Relaxed crystal structures

TiV2O4 (Fmm2), relaxed in r2SCAN+U:
{"group": "Fmm2", "cell": {"a": 5.894, "b": 8.469, "c": 5.908}, "sites": [["Ti", "4a", 0, 0, 0], ["V", "8b", 0.25, 0.25, 0.2], ["O", "8c", 0, 0.229, 0.9493], ["O", "8d", 0.2443, 0, 0.209]]}

TiV2O5 (Cc), relaxed in r2SCAN+U:
{"group": "Cc", "cell": {"a": 10.102, "b": 5.107, "c": 6.996, "beta": 111.51}, "sites": [["V", "4a", 0.126, 0.501, 0.21], ["Ti", "4a", 0.8638, 0.5023, 0.7715], ["V", "4a", 0.9989, 0.9974, 0.9945], ["O", "4a", 0.1913, 0.147, 0.1495], ["O", "4a", 0.8113, 0.8374, 0.8343], ["O", "4a", 0.0794, 0.3473, 0.4349], ["O", "4a", 0.9163, 0.648, 0.5474], ["O", "4a", 0.9944, 0.8077, 0.2443]]}

TiV2O6 (Fdd2), relaxed in r2SCAN+U:
{"group": "Fdd2", "cell": {"a": 9.501, "b": 15.915, "c": 5.307}, "sites": [["Ti", "8a", 0, 0, 0.992], ["V", "16b", 0.0061, 0.1681, 0.5176], ["O", "16b", 0.0378, 0.0839, 0.756], ["O", "16b", 0.0389, 0.2496, 0.2353], ["O", "16b", 0.0472, 0.4156, 0.7571]]}

TiV2O4 (P63mc), relaxed in r2SCAN+U:
{"group": "P6_3mc", "cell": {"a": 6.039, "c": 9.965}, "sites": [["V", "6c", 0.1722, 0.8278, 0.25], ["V", "2b", "1/3", "2/3", 0.5165], ["Ti", "2b", "1/3", "2/3", 0.9356], ["Ti", "2a", 0, 0, 0.5392], ["O", "2a", 0, 0, 0.3559], ["O", "2b", "1/3", "2/3", 0.1216], ["O", "6c", 0.4973, 0.5027, 0.3803], ["O", "6c", 0.1575, 0.8425, 0.6242]]}

Ti2VO5 (Cc), relaxed in HSE06:
{"group": "Cc", "cell": {"a": 10.117, "b": 5.039, "c": 7.121, "beta": 111.58}, "sites": [["V", "4a", 0.125, 0.5006, 0.21], ["Ti", "4a", 0.8696, 0.5086, 0.7683], ["Ti", "4a", 0.0068, 0.9848, 1.0002], ["O", "4a", 0.1967, 0.1394, 0.1483], ["O", "4a", 0.8224, 0.8341, 0.8439], ["O", "4a", 0.0825, 0.3175, 0.4353], ["O", "4a", 0.9202, 0.6554, 0.5423], ["O", "4a", 0.9987, 0.8156, 0.2489]]}
